Relaxed structures: amorphous SiO2/HfO2 with an oxide layer of 75% Gd and 25% Sc

Each slab has the added oxide between SiO2 below and HfO2 above. Learned potentials melted, quenched and relaxed it. DFT then relaxed only its middle, for up to 12 steps.

A slab (Gd6Hf24O108Sc2Si24), relaxed in r2SCAN:
164
Lattice="10.5 0 0 0 10.5 0 0 0 29" pbc="T T F"
O 8.038 7.598 5.268
O 9.515 9.741 5.291
O 1.297 8.131 5.354
O 1.598 0.231 5.518
O 1.614 5.299 5.471
O 8.597 4.931 5.654
O 6.602 9.758 5.747
O 2.584 2.646 5.768
Si 8.099 9.102 5.898
Si 0.568 9.525 5.851
O 4.185 0.449 6.229
Si 8.619 6.443 6.232
Si 1.216 6.733 6.195
O 0.085 3.268 6.266
Si 1.607 3.85 6.276
Si 2.69 1.112 6.351
O 10.165 6.702 6.634
Si 9.147 3.828 6.73
O 7.977 2.748 6.895
Si 5.559 10.349 6.887
O 2.138 6.81 7.53
O 8.351 9.051 7.51
O 0.426 9.484 7.478
O 6.371 1.012 7.634
O 7.773 6.522 7.605
O 2.039 4.202 7.794
O 2.243 1.185 7.92
O 9.152 0.88 8.095
Si 7.746 1.691 8.091
O 5.19 9.317 8.119
O 9.245 4.48 8.238
Si 9.56 9.828 8.265
Si 2.451 5.575 8.542
Si 8.066 5.465 8.785
O 4.051 5.562 8.788
O 6.657 4.666 8.865
O 4.339 2.988 9.053
Si 3.266 1.726 9.183
Si 5.107 4.466 9.378
O 4.157 0.467 9.678
O 7.446 2.083 9.67
Si 5.138 9.701 9.704
O 9.533 9.565 9.817
O 1.649 5.533 9.919
O 8.204 6.196 10.195
O 6.59 10.183 10.376
O 2.364 1.913 10.533
O 0.358 7.646 10.591
O 4.785 8.492 10.715
Si 7.313 1.044 10.921
O 5.297 4.787 10.951
Si 1.079 6.344 11.182
Si 9.976 8.854 11.187
Gd 6.97 7.426 11.479
O 8.713 0.788 11.663
O 10.441 5.461 11.917
O 0.591 9.734 12.015
Si 2.83 1.666 12.064
O 8.728 8.459 12.097
O 2.26 6.781 12.163
O 6.521 1.74 12.256
O 3.789 0.42 12.541
O 3.588 3.066 12.518
O 8.741 3.58 12.53
Gd 6.359 4.019 12.56
Gd 3.462 8.408 12.596
Si 9.239 5.093 12.883
O 1.472 1.507 12.966
O 7.738 5.803 13.007
Sc 8.501 1.792 13.288
O 5.446 7.361 13.277
Si 0.887 0.042 13.368
Si 3.429 3.786 13.97
O 4.657 4.9 13.956
O 10.007 0.47 14.183
O 1.896 9.633 14.22
Gd 5.162 0.861 14.343
O 2.037 4.398 14.388
O 9.77 5.279 14.412
Si 4.889 6.474 14.528
O 7.172 3.162 14.808
O 3.444 7.124 14.786
O 7.552 0.517 14.907
O 3.829 2.579 14.975
Si 9.058 0.196 15.518
O 4.639 9.687 15.705
Hf 0.828 5.02 15.799
Gd 8.006 5.31 15.846
O 5.848 6.255 15.836
Gd 2.544 8.601 16.082
O 9.353 9.24 16.055
O 0.656 6.912 16.151
O 9.285 1.507 16.45
O 9.835 3.966 16.521
O 5.377 1.522 16.633
Hf 7.261 2.204 16.564
Sc 3.627 2.645 17.083
Hf 10.014 8.047 17.443
O 1.906 1.436 17.512
O 7.178 3.973 17.494
O 1.754 4.115 17.518
Hf 5.491 9.937 17.505
O 4.226 4.537 17.61
O 7.274 0.425 17.748
O 3.703 7.573 17.703
O 8.595 6.664 17.791
O 6.244 8.071 17.945
Hf 0.181 2.685 17.986
Hf 5.112 6.242 18.009
O 1.331 8.497 17.965
O 3.976 10.239 18.631
O 9.923 1.167 18.999
O 9.139 9.031 19.028
O 3.783 2.54 19.139
O 9.64 3.964 19.126
Hf 2.498 0.886 19.393
Hf 7.824 4.173 19.438
Hf 2.82 4.373 19.371
Hf 2.533 7.734 19.431
Hf 7.614 7.821 19.385
Hf 8.216 0.516 19.52
O 6.732 5.963 19.747
O 3.998 6.072 19.677
O 7.146 2.372 19.843
O 1.465 6.096 19.837
O 1.42 2.693 19.885
O 6.739 9.554 19.983
O 1.751 9.574 20.053
O 2.705 0.792 21.555
O 7.955 0.791 21.559
O 2.703 4.292 21.557
O 7.955 4.291 21.561
O 2.705 7.791 21.554
O 7.957 7.79 21.559
O 0.177 0.791 21.747
O 5.427 0.791 21.751
O 0.175 4.292 21.752
O 5.425 4.289 21.751
O 0.176 7.792 21.751
O 5.429 7.79 21.75
Hf 1.291 2.543 22.038
Hf 6.543 2.542 22.044
Hf 1.29 6.043 22.038
Hf 6.542 6.039 22.042
Hf 1.292 9.541 22.036
Hf 6.543 9.541 22.041
Hf 3.955 0.789 23.141
Hf 9.208 0.79 23.142
Hf 3.954 4.289 23.142
Hf 9.205 4.29 23.145
Hf 3.955 7.79 23.138
Hf 9.206 7.791 23.144
O 2.66 2.543 23.513
O 7.912 2.543 23.518
O 2.659 6.046 23.512
O 7.91 6.042 23.517
O 2.661 9.544 23.511
O 7.911 9.544 23.516
O 5.102 2.54 23.568
O 10.353 2.539 23.565
O 5.1 6.039 23.564
O 10.352 6.041 23.566
O 5.102 9.539 23.564
O 10.354 9.541 23.564

A slab (Gd6Hf24O108Sc2Si24), relaxed in r2SCAN:
164
Lattice="10.5 0 0 0 10.5 0 0 0 29" pbc="T T F"
O 6.117 7.909 5.212
O 3.55 8.438 5.15
O 0.806 8.001 5.344
O 8.722 7.001 5.383
O 2.307 5.9 5.591
O 5.354 0.035 5.809
Si 2.321 7.546 5.772
Si 4.986 8.916 5.837
O 6.654 5.325 5.852
Si 7.18 6.887 5.942
O 6.625 2.439 6.214
Si 10.06 7.42 6.249
Si 6.469 0.862 6.734
O 7.717 10.283 6.678
O 0.992 3.598 6.785
Si 6.401 3.985 6.795
Si 1.484 5.181 6.84
O 0.138 6.085 7.009
O 9.618 8.591 7.3
O 4.889 4.062 7.365
O 7.299 7.582 7.428
O 2.421 7.739 7.387
O 4.834 8.659 7.443
Si 8.091 9.01 7.665
O 7.447 4.266 7.994
Si 1.266 2.675 8.12
O 2.571 5.163 8.066
O 0.709 1.144 8.232
Si 3.432 8.661 8.237
O 2.777 10.134 8.23
O 2.889 2.609 8.311
O 6.251 1.048 8.359
Si 3.678 4.028 8.431
O 7.559 9.443 9.149
Si 1.652 0.14 9.255
O 0.831 3.562 9.402
Si 7.959 4.415 9.506
Si 6.603 0.169 9.694
O 8.869 3.101 9.748
O 8.861 5.778 9.719
O 3.271 8.009 9.719
O 4.03 4.582 9.911
O 0.967 9.304 9.934
O 0.829 6.753 10.355
O 5.164 10.382 10.439
O 2.517 0.738 10.49
Si 10.264 3.228 10.53
Si 1.849 8.028 10.535
O 6.891 4.328 10.73
O 7.578 0.895 10.781
O 4.471 2.344 10.803
Si 9.952 6.1 10.901
Si 4 0.831 11.185
O 0.087 1.868 11.285
Si 3.861 3.755 11.276
O 10.159 4.539 11.536
O 2.416 3.757 11.989
O 2.308 8.088 12.079
Si 6.476 3.935 12.245
O 9.407 6.886 12.194
Si 7.514 1.039 12.391
O 4.901 4.375 12.381
O 6.552 2.344 12.649
O 3.89 0.762 12.765
Si 10.47 1.413 12.841
O 0.29 10.402 13.047
O 7.196 10.114 13.05
O 8.854 1.678 13.184
O 7.136 4.81 13.419
Si 1.929 3.712 13.57
Si 2.992 7.989 13.583
Gd 9.875 8.561 13.598
O 0.837 2.477 13.707
O 4.382 8.788 13.779
Gd 9.339 5.021 13.886
O 1.07 5.019 13.96
O 3.21 6.444 14.095
O 3.197 3.486 14.52
O 1.62 8.42 14.465
Hf 6.242 9.043 14.628
Gd 4.161 1.402 14.844
Gd 5.026 5.061 14.777
O 9.977 6.755 15.053
O 8.203 8.605 15.103
O 5.67 2.996 15.369
O 6.062 0.241 15.496
Hf 1.526 6.428 15.559
Gd 7.485 2.087 15.7
O 9.004 3.809 15.702
O 5.785 7.365 15.746
O 3.046 7.648 16.411
O 3.312 0.213 16.521
Sc 1.742 9.338 16.531
O 1.299 4.819 16.712
O 10.185 9.918 16.657
Hf 9.224 8.038 16.801
O 4.776 5.133 16.935
O 0.651 7.592 17.025
Hf 10.082 4.225 17.36
Hf 4.594 7.159 17.396
O 8.896 6.087 17.789
O 7.742 2.003 17.884
O 10.402 2.389 17.97
O 8.128 9.228 18.133
Sc 9.334 0.559 18.213
O 3.071 2.26 18.286
Hf 3.907 4.07 18.471
O 2.25 9.428 18.452
Hf 3.745 0.352 18.555
O 3.266 6.032 18.609
O 5.286 8.611 18.614
O 5.621 0.659 19.299
O 5.535 3.612 19.293
O 0.199 4.771 19.336
O 0.134 0.302 19.64
Hf 6.958 2.344 19.682
Hf 6.853 9.354 19.658
Gd 1.197 2.317 19.817
Hf 9.012 5.981 19.786
O 0.174 7.4 19.825
Hf 1.789 6.022 19.895
Hf 1.188 9.191 20.115
O 7.993 0.573 20.218
O 2.678 4.148 20.23
O 8.157 4.115 20.201
O 2.684 0.543 20.307
O 7.879 7.607 20.273
O 2.652 7.739 20.414
O 4.444 2.378 21.908
O 9.693 2.375 21.907
O 4.445 5.867 21.907
O 9.694 5.872 21.906
O 4.448 9.368 21.902
O 9.7 9.37 21.906
O 1.914 2.371 22.097
O 7.165 2.372 22.101
O 1.916 5.87 22.098
O 7.166 5.87 22.103
O 1.92 9.371 22.105
O 7.171 9.369 22.095
Hf 3.031 0.622 22.387
Hf 8.283 0.622 22.383
Hf 3.035 4.121 22.389
Hf 8.284 4.121 22.389
Hf 3.035 7.619 22.385
Hf 8.286 7.62 22.388
Hf 0.446 2.371 23.491
Hf 5.697 2.37 23.494
Hf 0.448 5.87 23.492
Hf 5.697 5.869 23.494
Hf 0.447 9.369 23.494
Hf 5.699 9.368 23.486
O 1.591 0.622 23.916
O 4.4 0.623 23.858
O 6.841 0.618 23.908
O 9.648 0.624 23.859
O 1.595 4.118 23.915
O 4.401 4.128 23.867
O 6.845 4.117 23.919
O 9.652 4.128 23.864
O 1.596 7.618 23.915
O 4.404 7.621 23.857
O 6.846 7.622 23.915
O 9.654 7.622 23.864

A slab (Gd6Hf24O108Sc2Si24), relaxed in r2SCAN:
164
Lattice="10.5 0 0 0 10.5 0 0 0 29" pbc="T T F"
O 10.174 3.996 5.14
O 0.719 6.55 5.208
O 10.313 9.225 5.301
O 7.575 3.194 5.442
O 9.475 1.37 5.531
O 2.319 4.42 5.518
O 6.128 1.006 5.618
Si 9.132 2.937 5.848
O 4.923 3.544 5.793
Si 0.816 5 5.772
Si 0.765 8.012 5.911
O 2.261 8.677 5.972
Si 6.217 2.586 6.119
O 4.152 6.164 6.061
Si 10.264 0.127 6.185
O 5.412 8.695 6.195
Si 3.755 4.588 6.291
O 3.888 0.28 6.371
O 1.303 0.606 6.401
Si 5.433 10.312 6.512
Si 2.505 10.096 6.774
Si 4.936 7.294 6.937
O 0.504 5.069 7.37
O 6.242 6.45 7.384
O 9.269 3.171 7.452
O 0.287 7.834 7.456
O 9.679 10.195 7.648
O 6.409 2.52 7.744
O 8.171 8.088 7.805
O 3.454 4.271 7.855
O 6.099 10.469 7.995
Si 9.75 4.507 8.238
O 4.032 7.667 8.241
Si 9.619 8.668 8.206
O 8.523 5.543 8.364
Si 7.463 6.754 8.377
O 2.544 9.824 8.366
Si 6.594 1.3 8.805
Si 3.248 8.65 9.219
Si 3.822 3.301 9.263
O 4.985 2.095 9.491
O 2.314 2.686 9.486
O 7.822 1.025 9.723
O 10.405 4.008 9.652
O 6.844 7.216 9.805
O 9.887 8.475 9.765
O 10.435 1.434 10.113
Si 0.878 2.808 10.259
O 2.251 7.853 10.266
O 4.133 4.435 10.467
O 4.287 9.02 10.46
Si 9.043 1.006 10.806
Si 6.91 7.132 11.436
Si 9.617 8.489 11.355
Si 3.327 8.144 11.494
O 6.251 5.637 11.646
O 9.109 10.059 11.56
Si 4.673 5.249 11.745
O 8.503 7.338 11.738
O 1.208 2.904 11.823
O 8.594 2.076 11.938
O 3.82 6.679 12.097
O 0.306 8.12 12.329
O 6.178 8.102 12.492
O 2.878 9.125 12.672
O 4.507 4.582 13.224
Si 8.049 1.767 13.445
O 6.818 0.758 13.509
Gd 1.1 1.798 13.628
O 7.555 3.137 14.191
Gd 0.082 7.172 14.232
O 9.421 1.351 14.283
O 0.426 3.824 14.31
Gd 6.575 9.245 14.307
Si 2.781 9.334 14.289
Sc 4.129 6.288 14.513
O 2.898 0.443 14.57
O 2.155 5.844 14.75
Gd 5.411 3.164 14.786
O 3.98 8.342 14.841
O 8.647 8.409 14.76
O 1.278 8.997 14.793
O 2.811 3.206 15.138
Si 1.65 4.371 15.221
O 8.895 5.621 15.328
Gd 9.182 3.448 15.732
O 5.124 5.119 15.851
O 4.835 1.289 15.969
O 0.908 1.376 16.03
Gd 9.915 10.123 15.959
O 7.673 0.256 16.3
O 6.534 8.109 16.298
Hf 2.848 1.567 16.436
Hf 8.389 7.078 16.442
O 10.291 7.832 16.536
O 0.957 4.439 16.679
O 6.602 3.086 16.978
Hf 6.302 1.051 17.313
O 3.984 3.207 17.755
Hf 5.506 4.619 17.854
O 6.935 6.195 17.879
O 9.29 3.221 17.988
O 4.367 6.481 18.051
Hf 5.756 7.978 18.093
O 5.102 9.913 18.115
O 9.411 6.262 18.213
O 9.839 9.787 18.162
O 2.724 0.908 18.351
Sc 0.364 7.942 18.5
Hf 0.312 4.53 18.554
O 1.429 6.128 19.037
O 7.286 1.072 19.128
O 2.262 8.518 19.107
O 7.328 8.24 19.321
O 1.445 3.243 19.418
O 6.977 4.375 19.537
Hf 3.589 9.991 19.512
Hf 3.289 2.816 19.6
Hf 8.316 2.769 19.664
Hf 8.09 6.17 19.667
Hf 3.202 6.619 19.665
Hf 8.636 9.941 19.667
O 4.181 4.689 19.989
O 4.575 8.158 20.114
O 4.418 1.221 20.226
O 9.565 1.196 20.225
O 9.514 4.638 20.196
O 9.721 8.169 20.202
O 3.223 2.926 21.78
O 8.473 2.928 21.785
O 3.214 6.412 21.783
O 8.464 6.412 21.785
O 3.221 9.916 21.782
O 8.473 9.916 21.783
O 0.497 2.918 21.975
O 5.748 2.921 21.978
O 0.491 6.414 21.98
O 5.74 6.42 21.984
O 0.497 9.912 21.972
O 5.743 9.917 21.979
Hf 4.633 1.17 22.267
Hf 9.884 1.165 22.265
Hf 4.627 4.668 22.27
Hf 9.874 4.665 22.271
Hf 4.627 8.167 22.27
Hf 9.879 8.163 22.268
Hf 1.964 2.917 23.363
Hf 7.215 2.92 23.367
Hf 1.959 6.412 23.367
Hf 7.211 6.417 23.371
Hf 1.963 9.913 23.363
Hf 7.213 9.917 23.365
O 3.255 1.169 23.731
O 8.507 1.169 23.732
O 3.251 4.666 23.741
O 8.501 4.668 23.746
O 3.251 8.165 23.738
O 8.503 8.165 23.736
O 0.816 1.163 23.79
O 6.067 1.169 23.793
O 0.809 4.664 23.797
O 6.06 4.668 23.799
O 0.812 8.166 23.795
O 6.062 8.172 23.8

A slab (Gd6Hf24O108Sc2Si24), relaxed in r2SCAN:
164
Lattice="10.5 0 0 0 10.5 0 0 0 29" pbc="T T F"
O 3.506 0.895 5.133
O 6.03 0.002 5.26
O 0.724 1.404 5.283
O 8.492 1.073 5.361
O 3.828 8.836 5.572
Si 4.524 10.298 5.796
Si 2.151 1.126 6.016
Si 9.848 1.529 6.14
O 1.508 7.546 6.133
Si 7.138 0.727 6.206
O 4.62 3.964 6.245
O 7.426 4.479 6.189
O 1.972 4.996 6.342
O 9.909 5.659 6.423
O 9.697 3.078 6.547
Si 2.565 8.672 6.616
O 1.912 10.171 6.737
O 6.497 2.115 6.776
Si 6.124 3.7 6.848
Si 0.924 6.165 6.807
O 2.488 2.455 6.912
Si 3.104 3.962 6.912
Si 8.919 4.444 6.895
O 4.598 0.019 7.434
O 7.571 10.186 7.389
O 9.974 0.565 7.453
O 3.237 8.404 8.09
Si 8.942 10.105 8.271
O 6.092 4.233 8.391
O 3.309 4.565 8.377
O 0.801 6.593 8.376
O 8.658 4.427 8.513
O 9.435 8.549 8.506
Si 4.135 9.627 8.719
Si 7.364 4.046 9.396
Si 10.444 7.548 9.425
O 5.317 8.824 9.515
O 3.332 0.122 9.72
O 8.89 0.291 9.745
Si 3.448 5.215 9.886
O 3.68 6.823 9.905
O 7.415 2.518 9.991
O 0.835 8.569 10.28
O 9.637 6.613 10.509
O 4.753 4.623 10.606
O 7.285 5.132 10.562
Si 4.656 7.839 10.67
Si 8.125 1.323 10.811
O 2.269 5.093 11.04
Si 3.65 0.148 11.326
Gd 0.201 10.281 11.351
Si 5.95 5.318 11.469
O 5.714 6.972 11.542
O 9.486 1.894 11.556
O 4.025 9.02 11.63
O 7.484 0.337 11.85
O 4.858 0.946 11.887
O 2.223 0.537 12.045
Si 9.665 5.988 12.04
O 9.754 4.353 12.054
Si 2.109 5.798 12.516
O 0.626 6.413 12.663
Si 9.764 2.936 12.838
O 6.077 4.48 12.771
O 8.548 6.551 13.047
O 3.099 7.014 12.967
Gd 5.936 9.805 13.045
O 0.708 2.434 13.383
O 0.378 10.44 13.453
Si 1.714 1.104 13.64
O 2.292 4.728 13.735
O 3.12 2.116 13.813
O 8.705 2.874 14.047
Gd 6.453 3.086 14.278
O 7.169 8.545 14.426
O 4.039 9.134 14.429
Si 3.164 7.776 14.455
Si 2.96 3.505 14.615
O 5.948 0.835 14.664
Hf 8.001 6.663 15.008
O 2.07 0.463 15.143
O 4.448 3.866 15.143
O 1.665 7.899 15.094
O 6.693 5.138 15.248
O 9.487 5.377 15.49
O 3.818 6.653 15.468
Gd 0.27 9.726 15.555
Sc 4.146 0.414 15.724
O 1.907 3.465 15.858
Gd 1.006 5.718 15.902
Sc 7.469 9.908 15.862
O 9.022 0.634 15.958
O 9.094 8.144 16.14
Gd 9.478 2.838 16.434
Hf 5.065 5.488 16.368
O 5.632 9.99 16.74
O 6.383 6.995 16.875
O 7.551 3.358 17.349
O 3.721 1.607 17.459
O 0.517 1.715 17.744
O 0.514 4.337 17.727
O 3.732 4.486 17.657
O 0.679 6.987 17.722
O 0.527 9.487 17.91
O 3.604 9.476 17.925
Hf 2.156 2.921 17.959
Hf 5.524 8.462 17.951
O 7.551 9.173 18.023
Hf 9.384 8.199 18.176
O 4.13 7.008 18.388
Hf 2.203 8.105 18.548
Hf 4.019 0.555 19.211
O 8.703 1.535 19.225
Hf 0.424 0.47 19.349
O 5.964 1.498 19.323
Hf 7.368 3.233 19.25
O 9.181 6.692 19.312
Hf 0.215 5.459 19.379
Hf 7.42 0.082 19.503
O 2.251 1.461 19.535
Hf 3.775 5.325 19.481
O 2.178 4.057 19.788
O 5.599 4.271 19.826
O 2.053 6.568 19.781
O 5.567 9.437 19.795
O 9.124 4.093 19.89
O 9.274 9.54 19.855
O 1.982 9.465 19.952
O 0.371 0.168 21.528
O 3.866 0.166 21.532
O 7.37 0.167 21.534
O 0.372 5.416 21.525
O 3.857 5.417 21.525
O 7.362 5.416 21.521
O 0.372 2.89 21.727
O 3.869 2.89 21.725
O 7.373 2.891 21.722
O 0.365 8.142 21.72
O 3.865 8.141 21.726
O 7.367 8.14 21.717
Hf 2.12 4.008 22.013
Hf 5.619 4.006 22.006
Hf 9.123 4.005 22.009
Hf 2.115 9.258 22.013
Hf 5.617 9.258 22.016
Hf 9.117 9.258 22.012
Hf 0.371 1.419 23.116
Hf 3.871 1.421 23.116
Hf 7.372 1.423 23.116
Hf 0.365 6.672 23.11
Hf 3.863 6.668 23.11
Hf 7.364 6.671 23.105
O 2.118 0.127 23.488
O 5.62 0.128 23.489
O 9.125 0.127 23.486
O 2.122 2.57 23.543
O 5.623 2.57 23.536
O 9.121 2.571 23.543
O 2.116 5.378 23.487
O 5.612 5.377 23.475
O 9.116 5.38 23.476
O 2.112 7.821 23.54
O 5.617 7.818 23.538
O 9.113 7.82 23.537

A slab (Gd6Hf24O108Sc2Si24), relaxed in r2SCAN:
164
Lattice="10.5 0 0 0 10.5 0 0 0 29" pbc="T T F"
O 4.682 3.587 5.279
O 3.889 1.062 5.363
O 7.399 4.626 5.391
O 5.248 6.187 5.356
O 4.439 8.883 5.453
O 2.062 2.992 5.715
O 0.279 1.008 5.795
Si 5.783 4.693 5.774
Si 3.622 2.554 6.002
O 9.86 3.636 5.967
O 9.553 6.292 6.125
O 8.658 9.953 6.052
Si 5.192 7.603 6.151
Si 4.602 10.347 6.16
O 6.201 0.14 6.328
Si 0.587 2.57 6.287
Si 8.778 4.847 6.291
O 6.732 8.081 6.428
O 0.325 8.695 6.562
Si 10.162 10.208 6.593
Si 7.301 9.563 6.83
Si 10.303 7.266 7.216
O 5.727 4.439 7.367
O 4.367 7.405 7.521
O 3.867 2.398 7.621
O 4.069 10.345 7.705
O 8.222 4.952 7.838
O 1.017 6.368 7.832
O 0.714 2.523 7.903
O 10.142 0.188 8.147
O 7.586 9.566 8.433
Si 6.739 4.906 8.524
O 9.318 7.638 8.46
Si 4.22 1.172 8.647
Si 10.347 1.604 8.914
O 8.914 2.305 9.026
Si 4.479 6.776 8.995
O 3.166 5.793 9.182
O 5.934 6.122 9.191
Si 1.555 6.016 9.318
O 5.613 1.4 9.415
Si 8.413 8.577 9.423
O 3.134 1.169 9.834
O 7.051 3.966 9.817
O 0.705 4.802 9.956
Si 8.227 2.958 10.321
O 1.193 7.25 10.336
O 4.289 7.772 10.288
O 0.591 1.513 10.355
O 7.345 7.892 10.367
O 9.573 9.191 10.407
O 1.617 9.672 10.486
Si 1.938 0.712 10.779
Si 0.498 8.596 10.872
Si 5.974 1.406 11.011
O 7.554 1.753 11.143
O 9.316 3.578 11.317
Si 10.316 4.868 11.352
O 9.302 6.129 11.468
O 5.787 10.473 11.658
O 5.209 2.652 11.801
Sc 7.518 6.765 11.898
Si 4.092 7.638 11.884
O 2.364 0.809 12.356
O 0.321 8.391 12.514
O 3.107 8.78 12.524
O 0.81 4.851 12.595
O 6.378 5.099 12.601
O 3.473 6.305 12.555
O 5.543 7.742 12.675
Si 5.84 3.616 12.971
O 8.193 8.346 13.16
Sc 6.346 9.571 13.29
Si 3.017 10.181 13.347
Si 9.657 8.765 13.645
Gd 1.492 6.519 13.666
O 6.934 2.726 13.754
O 4.468 10.463 13.958
O 4.696 3.861 14.19
O 9.791 10.269 14.222
Gd 5.113 6.135 14.293
O 2.05 9.991 14.644
O 6.983 0.136 14.763
Gd 8.48 1.602 14.854
O 10.375 7.978 14.935
Gd 5.26 1.69 15.105
O 0.785 5.265 15.412
O 6.656 7.13 15.41
O 3.212 6.498 15.46
Hf 0.629 9.863 15.89
Gd 2.615 4.298 16.104
O 10.312 1.26 16.241
O 3.351 2.16 16.198
O 6.942 2.192 16.459
Gd 10.388 6.681 16.873
O 1.53 8.302 17.097
Hf 7.099 7.511 17.234
O 8.702 8.704 17.222
Hf 3.318 7.098 17.447
O 4.426 5.304 17.524
O 5.068 8.067 17.542
O 8.334 5.939 17.634
O 1.509 0.214 17.736
O 5.025 0.29 17.725
O 1.735 5.676 17.801
Hf 3.286 1.414 18.027
O 8.516 0.843 18.239
Hf 10.403 1.654 18.183
Hf 6.593 1.67 18.301
O 1.809 2.821 18.398
O 9.899 3.518 18.634
O 4.664 2.657 18.777
O 7.011 3.414 19.107
O 3.209 8.213 19.24
O 6.918 8.445 19.162
Hf 5.056 9.362 19.247
Hf 8.618 9.534 19.223
Hf 5.074 4.539 19.284
Hf 8.425 4.81 19.295
O 10.281 8.4 19.298
Hf 1.504 9.328 19.319
Hf 1.346 4.529 19.372
O 3.245 0.246 19.771
O 6.601 0.309 19.848
O 10.434 0.414 19.806
O 10.247 5.667 19.845
O 6.638 5.756 19.816
O 3.225 5.261 19.871
O 1.484 4.378 21.44
O 4.983 4.378 21.44
O 8.478 4.38 21.443
O 1.494 9.628 21.437
O 4.995 9.628 21.441
O 8.489 9.63 21.437
O 1.487 1.657 21.63
O 4.988 1.656 21.637
O 8.487 1.66 21.634
O 1.488 6.907 21.634
O 4.99 6.907 21.637
O 8.489 6.907 21.635
Hf 3.237 0.543 21.92
Hf 6.738 0.543 21.923
Hf 10.237 0.545 21.916
Hf 3.238 5.794 21.921
Hf 6.737 5.792 21.924
Hf 10.237 5.794 21.923
Hf 1.484 3.129 23.023
Hf 4.984 3.131 23.026
Hf 8.484 3.13 23.027
Hf 1.491 8.381 23.022
Hf 4.992 8.38 23.027
Hf 8.491 8.381 23.024
O 3.232 1.986 23.446
O 10.236 1.982 23.447
O 3.233 4.428 23.398
O 6.728 4.425 23.401
O 10.23 4.425 23.397
O 3.24 7.237 23.446
O 3.242 9.679 23.398
O 6.743 9.677 23.399
O 10.24 9.676 23.389
O 6.736 1.983 23.451
O 6.742 7.233 23.452
O 10.241 7.234 23.451

A slab (Gd6Hf24O108Sc2Si24), relaxed in r2SCAN:
164
Lattice="10.5 0 0 0 10.5 0 0 0 29" pbc="T T F"
O 6.337 0.711 5.226
O 6.951 3.549 5.156
O 4.456 2.57 5.527
O 8.089 6.135 5.481
O 9.718 8.455 5.538
Si 6.037 2.273 5.667
O 7.079 8.586 5.708
O 1.895 8.942 5.69
O 0.237 0.528 5.833
Si 7.242 4.876 6.128
Si 8.378 7.651 6.074
Si 0.393 9.435 6.132
Si 6.135 9.835 6.147
O 2.039 2.406 6.163
O 3.613 6.975 6.217
O 4.548 9.423 6.197
O 5.799 5.492 6.522
Si 3.227 8.515 6.545
Si 0.662 1.818 6.739
O 9.952 2.892 6.654
Si 3.451 2.865 6.782
O 3.433 4.455 7.064
Si 4.321 5.8 7.088
O 6.229 2.314 7.265
O 8.01 4.345 7.473
O 6.647 10.227 7.644
O 8.595 7.397 7.661
O 0.296 9.447 7.745
Si 8.977 3.139 7.936
O 2.76 8.645 8.119
O 3.767 2.085 8.199
Si 6.831 1.205 8.265
O 0.946 1.65 8.35
O 8.358 1.677 8.368
O 4.397 6.359 8.584
Si 1.286 8.733 8.806
O 0.512 7.299 8.983
Si 9.373 7.596 9.058
O 9.854 3.497 9.267
O 5.928 1.346 9.599
Si 4.366 1.8 9.684
Si 0.395 2.304 9.735
O 9.102 9.088 9.678
O 8.768 6.466 10.046
Si 4.424 6.246 10.214
O 1.131 9.537 10.199
O 4.192 3.249 10.357
O 10.108 1.121 10.517
O 1.583 3.045 10.539
O 3.012 5.484 10.591
O 3.621 0.76 10.684
Si 10.084 9.991 10.653
O 5.733 5.456 10.782
Si 2.861 3.923 10.99
O 4.483 7.661 11.002
Si 9.162 5.588 11.31
O 0.258 5.231 11.494
O 8.05 4.47 11.558
Si 6.531 4.842 12.063
O 9.699 9.542 12.134
Si 3.301 0.481 12.272
O 5.815 3.457 12.506
Si 4.724 8.204 12.536
O 3.107 3.815 12.607
O 1.77 0.656 12.682
O 9.288 6.581 12.704
O 3.701 9.472 12.681
Si 0.443 6.231 12.796
O 1.318 7.565 12.775
O 6.19 8.728 12.939
O 4.257 1.478 13.207
Si 4.421 3.094 13.244
O 6.649 5.809 13.346
Sc 0.78 9.589 13.382
O 4.218 7.14 13.69
Gd 7.999 8.091 13.908
O 0.889 5.504 14.168
Sc 2.381 7.062 14.648
O 4.62 3.546 14.794
O 9.656 9.426 14.772
O 1.711 8.868 15.043
Gd 5.545 5.59 15.288
O 6.729 7.378 15.709
O 9.168 7 15.872
O 6.552 10.485 15.938
Gd 5.242 1.679 15.986
Gd 5.01 8.89 15.985
Gd 10.239 5.092 16.095
O 3.839 6.821 16.143
O 3.692 0.168 16.186
O 8.353 4.052 16.225
Hf 0.062 8.514 16.259
O 1.259 6.894 16.552
Hf 7.705 7.05 17.515
O 6.478 5.365 17.694
O 1.031 9.55 17.701
O 9.157 1.869 17.85
O 6.543 2.074 17.834
Gd 7.804 0.073 17.934
O 4.003 2.021 17.863
O 1.233 4.764 17.852
Hf 2.809 6.792 17.922
O 6.337 8.62 17.907
Hf 2.783 0.177 17.977
O 1.486 1.831 18.034
O 3.846 5.052 17.956
O 9.169 8.532 17.989
O 3.609 8.685 17.962
Hf 8.001 3.558 18.096
O 9.113 5.682 18.275
Hf 2.734 3.448 18.502
Hf 10.475 1.769 19.406
O 4.179 0.091 19.476
Hf 5.352 1.828 19.504
Hf 0.112 5.171 19.492
Hf 5.36 5.291 19.468
Hf 5.155 8.709 19.512
Hf 0.141 9.057 19.471
O 9.431 3.542 19.63
O 4.092 6.932 19.634
O 1.143 7.069 19.614
O 9.412 0.067 19.672
O 1.485 0.025 19.949
O 6.633 0.111 19.884
O 4.169 3.515 19.92
O 6.709 3.633 19.881
O 6.677 6.999 19.893
O 1.419 3.551 20.024
O 0.275 1.809 21.568
O 5.524 1.809 21.574
O 0.275 5.309 21.569
O 5.525 5.308 21.575
O 0.276 8.808 21.57
O 5.526 8.808 21.574
O 2.803 1.804 21.77
O 8.051 1.804 21.77
O 2.803 5.304 21.768
O 8.051 5.305 21.769
O 2.804 8.804 21.766
O 8.053 8.803 21.77
Hf 1.691 0.054 22.053
Hf 6.94 0.053 22.059
Hf 1.69 3.554 22.053
Hf 6.939 3.554 22.058
Hf 1.69 7.054 22.052
Hf 6.939 7.054 22.058
Hf 4.276 1.802 23.159
Hf 9.528 1.803 23.154
Hf 4.275 5.303 23.158
Hf 9.527 5.304 23.155
Hf 4.275 8.802 23.157
Hf 9.528 8.802 23.156
O 0.322 0.058 23.526
O 5.571 0.056 23.531
O 0.322 3.555 23.525
O 5.571 3.556 23.532
O 0.323 7.056 23.527
O 5.571 7.057 23.532
O 3.131 0.053 23.581
O 8.383 0.053 23.582
O 3.13 3.555 23.581
O 8.382 3.554 23.581
O 3.13 7.053 23.58
O 8.382 7.053 23.583
